Relaxed structures from a DFT study of interstitial O at the metastable form of the coincidence interface of Al-terminated θ-CuAl2(001) with N-terminated WC-type TaN(0001)

They can include metastable forms and reference structures, such as a clean host or a free molecule. Learned potentials proposed many of the starting structures, and made any amorphous part.

A slab (Al70Cu35N60OTa45), relaxed in r2SCAN with the first 48 atoms held:
211
Lattice="6.0007 6.0007 0 -12.0015 6.0007 0 0 0 35.68" pbc="T T F"
Ta 0.406 1.334 13.439
Ta 2.379 3.336 13.401
Ta -6.038 5.78 13.444
Ta -8.828 6.54 13.379
Ta -4.007 7.711 13.428
Ta -4.772 10.523 13.443
Ta -2.414 2.139 13.466
Ta -5.202 2.934 13.484
Ta -0.398 4.147 13.478
Ta -3.206 4.921 13.535
Ta 4.409 5.306 13.467
Ta 1.585 6.112 13.48
Ta -1.187 6.921 13.515
Ta -6.847 8.548 13.485
Ta -2.041 9.744 13.464
N 0.813 2.938 14.83
N -1.954 3.702 14.824
N -4.922 4.561 14.791
N -7.68 5.395 14.809
N 0.007 5.747 14.82
N -10.389 6.131 14.807
N -2.795 6.582 14.825
N -5.625 7.399 14.766
N 2.019 7.687 14.844
N -8.499 8.133 14.788
N -3.623 9.255 14.849
N -1.195 0.928 14.883
N 2.797 4.888 14.87
N -6.329 10.164 14.871
N -0.79 8.56 15.039
Al -6.528 4.344 15.823
Al -5.279 8.895 15.844
Al -0.747 2.615 15.869
Al 3.145 6.457 15.865
Al -8.827 6.557 15.943
Al -2.45 8.074 15.897
Al -5.905 11.74 15.856
Al 2.391 3.307 15.981
Cu -4.434 6.116 15.994
Al 0.831 8.003 16.276
Cu -2.296 4.646 16.617
Al 0.194 5.395 16.667
Al -6.345 6.666 17.546
Al -4.558 4.31 17.619
Cu -1.106 0.701 17.705
Cu -2.805 2.608 17.842
Cu -3.472 9.281 17.811
Cu -8.476 8.254 17.87
O -5.715 7.442 5.145
N -5.642 7.37 6.364
N -1.273 0.983 6.52
N 0.743 2.999 6.516
N -2.053 3.78 6.536
N -4.853 4.612 6.526
N 2.733 4.996 6.528
N -7.659 5.399 6.499
N -0.063 5.797 6.538
N -10.47 6.194 6.489
N -2.886 6.58 6.527
N 1.931 7.79 6.537
N -8.442 8.172 6.492
N -0.859 8.586 6.54
N -3.674 9.386 6.502
N -6.445 10.17 6.499
Ta -8.826 6.546 7.532
Ta -4.822 10.551 7.542
Ta 0.372 1.351 7.556
Ta -2.427 2.15 7.589
Ta -5.227 2.961 7.597
Ta 2.391 3.347 7.577
Ta -0.425 4.15 7.588
Ta -3.224 4.948 7.595
Ta 4.378 5.335 7.588
Ta -6.045 5.706 7.613
Ta 1.576 6.149 7.591
Ta -1.237 6.951 7.6
Ta -3.982 7.769 7.614
Ta -6.865 8.59 7.596
Ta -2.016 9.74 7.594
N -1.213 0.932 9.139
N 0.786 2.935 9.133
N 2.788 4.942 9.146
N -7.604 5.319 9.147
N -10.412 6.129 9.121
N -5.616 7.34 9.078
N -8.414 8.149 9.131
N -6.423 10.139 9.139
N -2.008 3.731 9.162
N -4.807 4.527 9.162
N -0.01 5.734 9.16
N -2.8 6.529 9.164
N 1.991 7.735 9.16
N -0.802 8.525 9.169
N -3.597 9.326 9.151
Ta 0.388 1.331 10.54
Ta 2.389 3.336 10.54
Ta -8.81 6.53 10.522
Ta -6.81 8.534 10.545
Ta -4.808 10.528 10.539
Ta -2.408 2.132 10.571
Ta -5.207 2.93 10.582
Ta -0.41 4.132 10.568
Ta -3.208 4.929 10.586
Ta 4.393 5.335 10.559
Ta -6.006 5.735 10.551
Ta 1.593 6.134 10.57
Ta -1.204 6.929 10.586
Ta -4.01 7.725 10.551
Ta -2.002 9.725 10.563
N -1.21 0.93 11.994
N 0.784 2.93 11.979
N -2.016 3.738 12.024
N -4.814 4.539 12.024
N 2.799 4.939 11.994
N -7.614 5.334 11.979
N -0.01 5.74 12.019
N -10.422 6.134 11.966
N -2.8 6.519 12.023
N -5.626 7.349 11.981
N 1.987 7.739 12.018
N -8.414 8.142 11.963
N -0.808 8.537 12.024
N -3.608 9.329 11.985
N -6.409 10.134 11.995
Cu 1.271 1.341 17.721
Cu 2.111 6.446 18.09
Cu -0.432 3.442 18.181
Cu -6.977 3.912 18.219
Cu -3.821 6.728 18.235
Cu -6.105 9.142 18.188
Al -8.837 5.575 18.511
Al 3.82 4.665 18.9
Al -2.374 4.768 19.241
Al -1.721 7.692 19.209
Al -5.537 11.481 19.315
Al 1.674 2.99 19.613
Al 0.251 5.697 19.554
Al -4.452 2.562 19.73
Al -1.52 1.545 19.813
Al -5.616 5.472 19.813
Al -7.354 7.47 19.893
Al -4.383 8.655 19.916
Cu 2.406 6.388 20.608
Cu -9.63 6.654 20.572
Cu -6.584 3.388 20.684
Cu -0.572 3.614 20.678
Cu -3.519 6.444 20.701
Cu -6.532 9.6 20.666
Al 4.495 5.576 21.809
Al 0.402 1.525 21.906
Al -7.651 5.466 21.87
Al -1.528 5.564 21.95
Al -2.609 8.514 21.95
Al -8.69 8.625 21.941
Al -4.499 10.519 21.921
Al -2.677 2.567 21.966
Al -4.54 4.384 22.006
Al 1.394 4.518 21.985
Al -5.643 7.389 21.954
Al 0.372 7.428 21.974
Cu -6.658 3.468 23.124
Cu -0.593 3.527 23.115
Cu -9.601 6.508 23.131
Cu -3.566 6.472 23.109
Cu 2.389 6.5 23.14
Cu -6.57 9.543 23.133
Al 3.323 4.411 23.989
Al -7.506 7.414 24.068
Al -4.597 8.505 24.15
Al -5.717 11.675 24.124
Al -1.626 1.568 24.167
Al -5.662 5.49 24.208
Al -2.68 4.413 24.268
Al 1.448 2.437 24.425
Al -4.626 2.48 24.359
Al -8.753 4.477 24.384
Al 0.377 5.457 24.391
Al -1.573 7.401 24.365
Cu -6.697 3.388 25.567
Cu -0.589 3.412 25.59
Cu -3.661 6.599 25.565
Al 2.629 6.349 25.864
Al -6.657 9.767 25.887
Cu -6.008 7.178 26.141
Cu -0.771 0.84 26.32
Cu 2.872 3.926 26.279
Cu 0.24 7.168 26.274
Cu -2.88 2.797 26.372
Al -4.736 4.566 26.516
Al -10.464 5.744 26.54
Al -1.751 5.366 26.604
Al -8.441 7.648 26.556
Al -4.085 9.014 26.675
Al -7.671 5.156 26.825
Cu 1.166 2.305 26.983
Cu 0.802 4.911 27.161
Cu -2.009 7.798 27.226
Al -0.876 3.264 28.18
Al 4.035 5.365 28.164
Al -3.931 6.605 28.169
Al -0.055 8.888 28.249
Al 1.975 7.118 28.415
Al -6.494 8.03 28.513
Al 0.221 0.869 28.791
Al 2.8 3.078 28.754
Al -3.486 3.873 28.757
Al -0.584 6.222 28.821
Al -5.119 10.326 28.895
Al -8.96 6.353 28.979
Al -2.533 9.633 28.977
Al -6.185 5.375 29.139

A slab (Al70Cu35N60OTa45), relaxed in r2SCAN with the first 48 atoms held:
211
Lattice="6.0007 6.0007 0 -12.0015 6.0007 0 0 0 35.68" pbc="T T F"
Ta 0.406 1.334 13.439
Ta 2.379 3.336 13.401
Ta -6.038 5.78 13.444
Ta -8.828 6.54 13.379
Ta -4.007 7.711 13.428
Ta -4.772 10.523 13.443
Ta -2.414 2.139 13.466
Ta -5.202 2.934 13.484
Ta -0.398 4.147 13.478
Ta -3.206 4.921 13.535
Ta 4.409 5.306 13.467
Ta 1.585 6.112 13.48
Ta -1.187 6.921 13.515
Ta -6.847 8.548 13.485
Ta -2.041 9.744 13.464
N 0.813 2.938 14.83
N -1.954 3.702 14.824
N -4.922 4.561 14.791
N -7.68 5.395 14.809
N 0.007 5.747 14.82
N -10.389 6.131 14.807
N -2.795 6.582 14.825
N -5.625 7.399 14.766
N 2.019 7.687 14.844
N -8.499 8.133 14.788
N -3.623 9.255 14.849
N -1.195 0.928 14.883
N 2.797 4.888 14.87
N -6.329 10.164 14.871
N -0.79 8.56 15.039
Al -6.528 4.344 15.823
Al -5.279 8.895 15.844
Al -0.747 2.615 15.869
Al 3.145 6.457 15.865
Al -8.827 6.557 15.943
Al -2.45 8.074 15.897
Al -5.905 11.74 15.856
Al 2.391 3.307 15.981
Cu -4.434 6.116 15.994
Al 0.831 8.003 16.276
Cu -2.296 4.646 16.617
Al 0.194 5.395 16.667
Al -6.345 6.666 17.546
Al -4.558 4.31 17.619
Cu -1.106 0.701 17.705
Cu -2.805 2.608 17.842
Cu -3.472 9.281 17.811
Cu -8.476 8.254 17.87
N -1.285 1.008 6.515
N 0.716 3.008 6.51
N -2.081 3.806 6.535
N -4.876 4.602 6.535
N 2.718 5.011 6.513
N -7.678 5.402 6.508
N -0.08 5.806 6.534
N -10.485 6.207 6.499
N -2.877 6.602 6.536
N -5.68 7.405 6.512
N 1.92 7.806 6.534
N -8.483 8.209 6.498
N -0.877 8.601 6.533
N -3.679 9.405 6.512
N -6.485 10.209 6.506
Ta 0.368 1.355 7.565
Ta -2.43 2.154 7.592
Ta -5.227 2.952 7.6
Ta 2.369 3.357 7.561
Ta -0.429 4.154 7.59
Ta -3.226 4.952 7.605
Ta 4.369 5.357 7.573
Ta -6.029 5.753 7.578
Ta 1.571 6.155 7.591
Ta -8.831 6.556 7.553
Ta -1.226 6.951 7.603
Ta -4.029 7.754 7.579
Ta -6.83 8.556 7.566
Ta -2.028 9.753 7.578
Ta -4.832 10.555 7.564
N -1.212 0.933 9.141
N 0.786 2.935 9.135
N 2.791 4.938 9.14
N -7.603 5.324 9.136
N -10.412 6.129 9.124
N -5.606 7.33 9.14
N -8.407 8.135 9.124
N -3.603 9.326 9.14
N -6.409 10.132 9.134
N -2.01 3.733 9.162
N -4.803 4.528 9.163
N -0.008 5.734 9.161
N -2.801 6.525 9.165
N 1.991 7.733 9.161
N -0.803 8.526 9.162
Ta 0.388 1.331 10.541
Ta 2.391 3.334 10.535
Ta -8.81 6.53 10.524
Ta -6.809 8.534 10.547
Ta -4.809 10.529 10.542
Ta -2.409 2.132 10.571
Ta -5.208 2.931 10.581
Ta -0.411 4.133 10.568
Ta -3.208 4.929 10.588
Ta 4.394 5.333 10.555
Ta -6.007 5.731 10.555
Ta 1.593 6.134 10.57
Ta -1.205 6.93 10.585
Ta -4.005 7.725 10.554
Ta -2.004 9.727 10.557
N -1.21 0.93 11.994
N 0.785 2.931 11.978
N -2.016 3.737 12.025
N -4.814 4.538 12.026
N 2.799 4.939 11.992
N -7.615 5.333 11.98
N -0.01 5.74 12.019
N -10.423 6.135 11.968
N -2.799 6.518 12.026
N -5.626 7.348 11.982
N 1.987 7.739 12.019
N -8.414 8.142 11.964
N -0.809 8.538 12.023
N -3.607 9.33 11.986
N -6.409 10.135 11.997
Cu 1.283 1.337 17.719
Cu 2.127 6.45 18.108
Cu -0.435 3.436 18.164
Cu -6.974 3.882 18.208
Cu -3.819 6.72 18.246
Cu -6.099 9.137 18.194
Al -8.816 5.566 18.482
Al 3.837 4.668 18.904
Al -1.729 7.675 19.225
Al -2.393 4.779 19.251
Al -5.53 11.476 19.29
Al 0.252 5.685 19.545
Al 1.682 3.018 19.611
Al -4.425 2.553 19.746
Al -1.585 1.506 19.817
Al -5.601 5.461 19.808
Al -7.323 7.483 19.895
Al -4.41 8.6 19.922
Cu -9.627 6.682 20.487
Cu -0.597 3.61 20.626
Cu -6.567 3.36 20.679
Cu 2.372 6.369 20.67
Cu -6.525 9.609 20.677
Cu -3.555 6.447 20.771
Al -7.638 5.464 21.739
Al 0.37 1.495 21.791
Al 4.403 5.517 21.88
Al -1.56 5.572 21.944
Al -4.492 10.513 21.875
Al -2.712 2.518 21.987
Al -4.531 4.396 22.004
Al 1.408 4.48 22.017
Al 0.373 7.415 22.022
Al -2.593 8.508 21.963
Al -8.685 8.619 21.983
Al -5.679 7.401 22.063
Cu -0.645 3.521 23.033
Cu -6.609 3.487 23.13
Cu -9.59 6.518 23.074
Cu -6.609 9.504 23.138
Cu 2.372 6.435 23.24
Cu -3.613 6.514 23.21
Al -5.741 11.661 23.951
Al -8.616 4.503 24.094
Al -1.628 1.575 24.205
Al 1.344 2.5 24.174
Al -2.677 4.423 24.227
Al -5.67 5.507 24.22
Al 0.21 5.543 24.297
Al -7.577 7.469 24.268
Al -4.625 8.64 24.329
Al -4.668 2.545 24.375
Al 3.391 4.291 24.365
Al -1.666 7.548 24.403
Cu -0.561 3.489 25.556
Cu -6.671 3.625 25.657
Cu -3.8 6.609 25.672
Al 2.379 6.438 25.761
Cu 0.047 1.082 25.941
Al -9.603 6.393 25.88
Cu -2.841 2.756 26.191
Al -6.373 10.694 26.363
Al -3.146 9.648 26.514
Al -1.982 5.217 26.749
Al -6.425 6.152 26.679
Cu -5.359 8.468 26.769
Cu 3.197 4.546 26.942
Cu 0.482 5.271 26.872
Cu -1.681 7.652 26.917
Al -7.909 8.341 26.908
Al -4.526 4.394 26.977
Cu 0.801 7.942 27.004
Al 1.485 2.903 27.063
Cu 4.156 6.746 27.654
Al -0.941 3.09 28.142
Al -3.793 7.059 28.155
Al -6.889 3.527 28.277
Al -11.428 6.572 28.349
Al -8.607 5.781 28.363
O 0.676 2.39 28.65
Al 2 5.925 28.66
Al -3.437 2.49 28.758
Al -4.655 9.965 28.762
Al -0.663 6.421 28.868
Al -7.316 10.494 28.945
Al -6.421 7.82 29.129
Al -2.776 4.909 29.512
Al -5.469 5.349 29.499

A slab (Al70Cu35N60Ta45), relaxed in r2SCAN with the first 48 atoms held:
210
Lattice="6.0007 6.0007 0 -12.0015 6.0007 0 0 0 35.68" pbc="T T F"
Ta 0.406 1.334 13.439
Ta 2.379 3.336 13.401
Ta -6.038 5.78 13.444
Ta -8.828 6.54 13.379
Ta -4.007 7.711 13.428
Ta -4.772 10.523 13.443
Ta -2.414 2.139 13.466
Ta -5.202 2.934 13.484
Ta -0.398 4.147 13.478
Ta -3.206 4.921 13.535
Ta 4.409 5.306 13.467
Ta 1.585 6.112 13.48
Ta -1.187 6.921 13.515
Ta -6.847 8.548 13.485
Ta -2.041 9.744 13.464
N 0.813 2.938 14.83
N -1.954 3.702 14.824
N -4.922 4.561 14.791
N -7.68 5.395 14.809
N 0.007 5.747 14.82
N -10.389 6.131 14.807
N -2.795 6.582 14.825
N -5.625 7.399 14.766
N 2.019 7.687 14.844
N -8.499 8.133 14.788
N -3.623 9.255 14.849
N -1.195 0.928 14.883
N 2.797 4.888 14.87
N -6.329 10.164 14.871
N -0.79 8.56 15.039
Al -6.528 4.344 15.823
Al -5.279 8.895 15.844
Al -0.747 2.615 15.869
Al 3.145 6.457 15.865
Al -8.827 6.557 15.943
Al -2.45 8.074 15.897
Al -5.905 11.74 15.856
Al 2.391 3.307 15.981
Cu -4.434 6.116 15.994
Al 0.831 8.003 16.276
Cu -2.296 4.646 16.617
Al 0.194 5.395 16.667
Al -6.345 6.666 17.546
Al -4.558 4.31 17.619
Cu -1.106 0.701 17.705
Cu -2.805 2.608 17.842
Cu -3.472 9.281 17.811
Cu -8.476 8.254 17.87
N -1.286 1.008 6.515
N 0.716 3.008 6.51
N -2.082 3.806 6.535
N -4.876 4.603 6.535
N 2.718 5.011 6.513
N -7.678 5.402 6.508
N -0.08 5.806 6.534
N -10.485 6.207 6.499
N -2.877 6.602 6.536
N -5.68 7.405 6.512
N 1.92 7.806 6.534
N -8.483 8.209 6.498
N -0.877 8.601 6.533
N -3.679 9.405 6.512
N -6.485 10.209 6.506
Ta 0.368 1.355 7.565
Ta -2.43 2.154 7.592
Ta -5.227 2.952 7.6
Ta 2.369 3.357 7.561
Ta -0.429 4.154 7.589
Ta -3.226 4.952 7.605
Ta 4.369 5.357 7.573
Ta -6.029 5.753 7.578
Ta 1.571 6.155 7.591
Ta -8.831 6.555 7.553
Ta -1.226 6.951 7.603
Ta -4.029 7.754 7.578
Ta -6.831 8.556 7.566
Ta -2.028 9.753 7.578
Ta -4.832 10.555 7.564
N -1.212 0.933 9.141
N 0.786 2.936 9.135
N 2.791 4.938 9.14
N -7.603 5.324 9.136
N -10.412 6.129 9.124
N -5.606 7.33 9.14
N -8.407 8.135 9.124
N -3.603 9.326 9.14
N -6.409 10.132 9.134
N -2.01 3.733 9.162
N -4.803 4.528 9.163
N -0.008 5.734 9.161
N -2.801 6.525 9.165
N 1.991 7.733 9.161
N -0.803 8.526 9.162
Ta 0.388 1.331 10.541
Ta 2.391 3.334 10.535
Ta -8.81 6.53 10.524
Ta -6.809 8.534 10.547
Ta -4.809 10.529 10.542
Ta -2.409 2.132 10.571
Ta -5.208 2.931 10.581
Ta -0.411 4.133 10.568
Ta -3.208 4.929 10.588
Ta 4.394 5.333 10.555
Ta -6.007 5.731 10.555
Ta 1.593 6.134 10.57
Ta -1.205 6.93 10.585
Ta -4.005 7.725 10.554
Ta -2.004 9.727 10.557
N -1.21 0.93 11.994
N 0.785 2.931 11.978
N -2.016 3.737 12.025
N -4.814 4.538 12.026
N 2.799 4.939 11.992
N -7.615 5.332 11.98
N -0.01 5.74 12.019
N -10.423 6.135 11.968
N -2.799 6.518 12.026
N -5.626 7.349 11.982
N 1.987 7.739 12.019
N -8.414 8.142 11.964
N -0.809 8.538 12.023
N -3.607 9.33 11.986
N -6.409 10.135 11.997
Cu 1.285 1.335 17.718
Cu 2.133 6.446 18.112
Cu -0.429 3.434 18.162
Cu -6.975 3.884 18.203
Cu -3.816 6.721 18.241
Cu -6.1 9.144 18.194
Al -8.817 5.566 18.483
Al 3.837 4.667 18.905
Al -2.386 4.78 19.243
Al -1.723 7.677 19.219
Al -5.534 11.484 19.304
Al 1.681 3.016 19.613
Al 0.257 5.686 19.552
Al -4.417 2.542 19.749
Al -1.59 1.499 19.821
Al -5.599 5.463 19.802
Al -7.321 7.485 19.893
Al -4.41 8.605 19.917
Cu -9.623 6.682 20.49
Cu -0.598 3.606 20.622
Cu -6.557 3.359 20.671
Cu 2.376 6.362 20.687
Cu -6.528 9.61 20.678
Cu -3.547 6.445 20.751
Al -7.633 5.46 21.728
Al 0.368 1.485 21.787
Al 4.4 5.51 21.899
Al -1.554 5.568 21.938
Al -2.583 8.506 21.949
Al -4.496 10.513 21.875
Al -2.717 2.497 22
Al -4.515 4.389 21.992
Al 1.401 4.482 22.026
Al 0.384 7.412 22.033
Al -8.688 8.625 21.98
Al -5.673 7.396 22.054
Cu -0.652 3.518 23.025
Cu -6.593 3.486 23.12
Cu -9.586 6.515 23.073
Cu -6.604 9.502 23.135
Cu -3.598 6.506 23.18
Cu 2.377 6.413 23.281
Al -5.738 11.648 23.976
Al 1.353 2.504 24.142
Al -8.613 4.484 24.062
Al -1.62 1.563 24.208
Al -2.681 4.425 24.239
Al -5.636 5.498 24.216
Al -7.549 7.462 24.244
Al 0.23 5.541 24.343
Al -4.609 8.621 24.308
Al -4.663 2.518 24.405
Al 3.426 4.274 24.436
Al -1.64 7.534 24.375
Cu -0.553 3.498 25.513
Cu -6.674 3.641 25.64
Cu -3.753 6.599 25.647
Al -9.575 6.386 25.823
Al 2.414 6.415 25.826
Cu 0.037 1.081 25.967
Cu -2.79 2.729 26.226
Al -6.296 10.687 26.432
Al -3.161 9.679 26.484
Al -1.913 5.242 26.738
Al -6.464 6.127 26.665
Cu -5.335 8.421 26.736
Al 1.547 2.828 26.944
Al -4.496 4.412 26.894
Cu -1.686 7.698 26.877
Al -7.86 8.366 26.867
Cu 0.562 5.142 26.999
Cu 0.808 7.957 27.001
Cu 3.226 4.557 27.066
Cu 4.233 6.741 27.801
Al -0.831 3.05 28.072
Al -3.763 7.064 28.14
Al -6.906 3.569 28.246
Al -8.649 5.856 28.369
Al -11.327 6.572 28.373
Al -3.4 2.594 28.744
Al 2.022 6.05 28.716
Al -0.648 6.517 28.843
Al -4.573 9.882 28.767
Al -7.21 10.44 28.993
Al -6.404 7.765 29.095
Al -2.691 4.97 29.516
Al -5.385 5.309 29.458

A slab (Al70Cu35N60OTa45), relaxed in r2SCAN with the first 48 atoms held:
211
Lattice="6.0007 6.0007 0 -12.0015 6.0007 0 0 0 35.68" pbc="T T F"
Ta 0.406 1.334 13.439
Ta 2.379 3.336 13.401
Ta -6.038 5.78 13.444
Ta -8.828 6.54 13.379
Ta -4.007 7.711 13.428
Ta -4.772 10.523 13.443
Ta -2.414 2.139 13.466
Ta -5.202 2.934 13.484
Ta -0.398 4.147 13.478
Ta -3.206 4.921 13.535
Ta 4.409 5.306 13.467
Ta 1.585 6.112 13.48
Ta -1.187 6.921 13.515
Ta -6.847 8.548 13.485
Ta -2.041 9.744 13.464
N 0.813 2.938 14.83
N -1.954 3.702 14.824
N -4.922 4.561 14.791
N -7.68 5.395 14.809
N 0.007 5.747 14.82
N -10.389 6.131 14.807
N -2.795 6.582 14.825
N -5.625 7.399 14.766
N 2.019 7.687 14.844
N -8.499 8.133 14.788
N -3.623 9.255 14.849
N -1.195 0.928 14.883
N 2.797 4.888 14.87
N -6.329 10.164 14.871
N -0.79 8.56 15.039
Al -6.528 4.344 15.823
Al -5.279 8.895 15.844
Al -0.747 2.615 15.869
Al 3.145 6.457 15.865
Al -8.827 6.557 15.943
Al -2.45 8.074 15.897
Al -5.905 11.74 15.856
Al 2.391 3.307 15.981
Cu -4.434 6.116 15.994
Al 0.831 8.003 16.276
Cu -2.296 4.646 16.617
Al 0.194 5.395 16.667
Al -6.345 6.666 17.546
Al -4.558 4.31 17.619
Cu -1.106 0.701 17.705
Cu -2.805 2.608 17.842
Cu -3.472 9.281 17.811
Cu -8.476 8.254 17.87
O 1.88 7.847 5.161
N 1.953 7.776 6.38
N -1.297 0.99 6.507
N 0.73 2.996 6.519
N -2.081 3.79 6.523
N -4.84 4.564 6.526
N 2.737 5.023 6.505
N -7.663 5.388 6.524
N -0.063 5.807 6.522
N -10.469 6.199 6.504
N -2.865 6.592 6.526
N -5.672 7.381 6.52
N -8.474 8.194 6.504
N -0.837 8.566 6.525
N -3.654 9.398 6.52
N -6.459 10.185 6.508
Ta 0.357 1.355 7.565
Ta -2.386 2.17 7.625
Ta -5.262 2.986 7.627
Ta 2.368 3.368 7.561
Ta -0.419 4.143 7.602
Ta -3.22 4.949 7.582
Ta 4.371 5.354 7.562
Ta -6.019 5.731 7.593
Ta 1.555 6.111 7.624
Ta -8.827 6.55 7.554
Ta -1.225 6.944 7.58
Ta -4.027 7.75 7.571
Ta -6.829 8.553 7.565
Ta -2.007 9.742 7.593
Ta -4.829 10.552 7.565
N -1.21 0.936 9.142
N 0.788 2.934 9.144
N 2.788 4.936 9.14
N -7.607 5.328 9.143
N -10.414 6.129 9.124
N -5.606 7.33 9.139
N 1.982 7.742 9.099
N -8.407 8.136 9.124
N -3.603 9.326 9.139
N -6.406 10.129 9.135
N -2.005 3.733 9.17
N -4.817 4.535 9.167
N -0.008 5.729 9.169
N -2.801 6.525 9.162
N -0.811 8.54 9.165
Ta 0.389 1.33 10.543
Ta 2.392 3.332 10.536
Ta -8.81 6.53 10.526
Ta -6.808 8.533 10.547
Ta -4.808 10.528 10.543
Ta -2.413 2.131 10.567
Ta -5.208 2.931 10.578
Ta -0.409 4.131 10.573
Ta -3.208 4.928 10.585
Ta 4.394 5.333 10.553
Ta -6.008 5.733 10.559
Ta 1.594 6.138 10.566
Ta -1.204 6.93 10.581
Ta -4.005 7.724 10.553
Ta -2.006 9.728 10.562
N -1.212 0.93 11.991
N 0.786 2.93 11.978
N -2.016 3.736 12.023
N -4.814 4.537 12.024
N 2.799 4.94 11.99
N -7.616 5.333 11.982
N -0.009 5.741 12.017
N -10.423 6.134 11.969
N -2.798 6.518 12.023
N -5.625 7.349 11.983
N 1.986 7.739 12.017
N -8.414 8.142 11.965
N -0.808 8.538 12.021
N -3.607 9.329 11.987
N -6.409 10.135 11.996
Cu 1.271 1.341 17.722
Cu 2.111 6.447 18.09
Cu -0.432 3.442 18.181
Cu -6.977 3.912 18.22
Cu -3.821 6.728 18.235
Cu -6.105 9.142 18.188
Al -8.837 5.575 18.511
Al 3.82 4.665 18.9
Al -2.374 4.768 19.241
Al -1.721 7.692 19.209
Al -5.537 11.481 19.315
Al 1.674 2.99 19.613
Al 0.251 5.697 19.554
Al -4.452 2.562 19.73
Al -1.52 1.545 19.813
Al -5.615 5.471 19.813
Al -7.354 7.47 19.893
Al -4.383 8.655 19.916
Cu 2.406 6.388 20.608
Cu -9.63 6.654 20.572
Cu -6.584 3.388 20.684
Cu -0.572 3.614 20.678
Cu -3.519 6.444 20.701
Cu -6.532 9.599 20.666
Al 4.495 5.576 21.809
Al 0.402 1.525 21.907
Al -7.651 5.466 21.87
Al -1.528 5.564 21.95
Al -8.69 8.625 21.941
Al -4.5 10.519 21.921
Al -2.677 2.567 21.966
Al -4.54 4.384 22.007
Al 1.395 4.518 21.985
Al -5.643 7.389 21.954
Al 0.372 7.428 21.975
Al -2.609 8.514 21.95
Cu -6.658 3.467 23.124
Cu -0.593 3.527 23.116
Cu -9.601 6.507 23.131
Cu -3.566 6.472 23.109
Cu 2.389 6.5 23.14
Cu -6.571 9.543 23.133
Al 3.323 4.41 23.989
Al -7.506 7.415 24.068
Al -4.598 8.505 24.149
Al -5.717 11.675 24.124
Al -1.626 1.568 24.168
Al -5.662 5.49 24.208
Al -2.68 4.412 24.268
Al 1.448 2.436 24.425
Al -4.627 2.479 24.36
Al -8.754 4.476 24.385
Al 0.376 5.457 24.391
Al -1.574 7.401 24.366
Cu -6.698 3.387 25.567
Cu -0.588 3.412 25.591
Cu -3.661 6.598 25.565
Al 2.629 6.349 25.865
Al -6.657 9.768 25.888
Cu -6.008 7.179 26.14
Cu -0.771 0.838 26.32
Cu 2.87 3.925 26.279
Cu 0.238 7.167 26.274
Cu -2.879 2.797 26.373
Al -4.737 4.566 26.515
Al -10.463 5.744 26.54
Al -1.752 5.365 26.605
Al -8.441 7.648 26.557
Al -4.085 9.013 26.674
Al -7.67 5.155 26.827
Cu 1.166 2.304 26.984
Cu 0.802 4.911 27.161
Cu -2.01 7.796 27.228
Al -0.874 3.265 28.182
Al 4.033 5.364 28.165
Al -3.935 6.605 28.169
Al -0.056 8.888 28.248
Al 1.975 7.119 28.415
Al -6.495 8.026 28.513
Al 0.219 0.868 28.791
Al 2.8 3.077 28.755
Al -3.487 3.873 28.757
Al -0.584 6.221 28.821
Al -5.121 10.324 28.894
Al -8.962 6.351 28.98
Al -2.535 9.632 28.978
Al -6.187 5.372 29.143
